Relaxed structures from a DFT study of gaseous Ge(O)Me2; name: dimethyloxogermanium

They can include metastable forms and fragments. An ion may have rearranged or come apart. Learned potentials proposed many of the starting structures.

The neutral form of Ge(O)Me2 (2 C, 1 Ge, 6 H and 1 O atoms, singlet), relaxed in ωB97X-D3(BJ):
10
pbc="F F F"
Ge -0.215 -0.46 -0.639
O -0.649 -1.382 -1.918
C 1.168 -0.97 0.626
H 1.948 -0.206 0.654
H 0.741 -1.052 1.629
H 1.6 -1.926 0.334
C -1.034 1.254 -0.234
H -0.272 2.036 -0.214
H -1.504 1.216 0.751
H -1.783 1.489 -0.989

The cation of Ge(O)Me2 (2 C, 1 Ge, 6 H and 1 O atoms, charge +1, doublet), relaxed in ωB97X-D3(BJ):
10
pbc="F F F"
Ge -0.146 -0.304 -0.409
O -0.637 -1.303 -1.744
C 1.245 -1.068 0.651
H 2.056 -0.341 0.74
H 0.841 -1.273 1.647
H 1.599 -1.989 0.188
C -1.111 1.339 -0.293
H -0.396 2.164 -0.339
H -1.625 1.368 0.671
H -1.827 1.405 -1.112

The anion of Ge(O)Me2 (2 C, 1 Ge, 6 H and 1 O atoms, charge -1, doublet), relaxed in ωB97X-D3(BJ):
10
pbc="F F F"
Ge -0.533 -0.737 -0.549
O -0.164 -1.018 -2.185
C 1.063 -0.978 0.66
H 1.841 -0.263 0.367
H 0.796 -0.803 1.707
H 1.464 -1.989 0.558
C -1.05 1.177 -0.184
H -0.208 1.828 -0.45
H -1.296 1.328 0.872
H -1.912 1.456 -0.795
